Relaxed crystal structures

TlScO2 (Pmmn), relaxed in rev-vdW-DF2:
{"group": "Pmmn", "origin": 2, "cell": {"a": 3.245, "b": 4.049, "c": 10.123}, "sites": [["Tl", "2a", 0.25, 0.25, 0.1408], ["Sc", "2a", 0.25, 0.25, 0.5941], ["O", "2b", 0.25, 0.75, 0.274], ["O", "2b", 0.25, 0.75, 0.5518]]}

LiBiO2 (P4/nmm), relaxed in rev-vdW-DF2:
{"group": "P4/nmm", "origin": 2, "cell": {"a": 3.468, "c": 9.32}, "sites": [["Li", "2a", 0.75, 0.25, 0], ["Bi", "2c", 0.25, 0.25, 0.3166], ["O", "2c", 0.25, 0.25, 0.096], ["O", "2c", 0.25, 0.25, 0.6721]]}

SnMoO2 (P3m1), relaxed in rev-vdW-DF2:
{"group": "P3m1", "cell": {"a": 2.937, "c": 7.246}, "sites": [["Sn", "1a", 0, 0, 0], ["Mo", "1b", "1/3", "2/3", 0.4947], ["O", "1a", 0, 0, 0.3161], ["O", "1c", "2/3", "1/3", 0.6699]]}

TlBiO2 (C2/c), relaxed in rev-vdW-DF2:
{"group": "C2/c", "cell": {"a": 7.665, "b": 10.255, "c": 5.699, "beta": 129.92}, "sites": [["Tl", "4e", 0, 0.1395, 0.25], ["Bi", "4e", 0, 0.5969, 0.25], ["O", "8f", 0.2267, 0.4831, 0.2297]]}

TlSbO2 (C2/c), relaxed in rev-vdW-DF2:
{"group": "C2/c", "cell": {"a": 7.434, "b": 10.429, "c": 5.493, "beta": 128.29}, "sites": [["Tl", "4e", 0, 0.1438, 0.25], ["Sb", "4e", 0, 0.5876, 0.25], ["O", "8f", 0.214, 0.4783, 0.2248]]}

LiSbO2 (C2/c), relaxed in rev-vdW-DF2:
{"group": "C2/c", "cell": {"a": 6.994, "b": 8.746, "c": 5.316, "beta": 130.21}, "sites": [["Li", "4e", 0, 0.0475, 0.25], ["Sb", "4e", 0, 0.6067, 0.25], ["O", "8f", 0.2321, 0.4633, 0.2639]]}

TlAsO2 (Cc), relaxed in rev-vdW-DF2:
{"group": "Cc", "cell": {"a": 12.677, "b": 5.255, "c": 4.825, "beta": 108.06}, "sites": [["Tl", "4a", 0, 0.2509, 0], ["As", "4a", 0.2353, 0.2866, 0.7227], ["O", "4a", 0.0936, 0.2325, 0.5777], ["O", "4a", 0.2407, 0.3789, 0.0987]]}

SrSnO2 (P21/m), relaxed in rev-vdW-DF2:
{"group": "P2_1/m", "cell": {"a": 6.591, "b": 3.454, "c": 6.717, "beta": 101.74}, "sites": [["Sr", "2e", 0.245, 0.25, 0.4039], ["Sn", "2e", 0.749, 0.25, 0.1256], ["O", "2e", 0.0577, 0.25, 0.7331], ["O", "2e", 0.6034, 0.25, 0.3615]]}
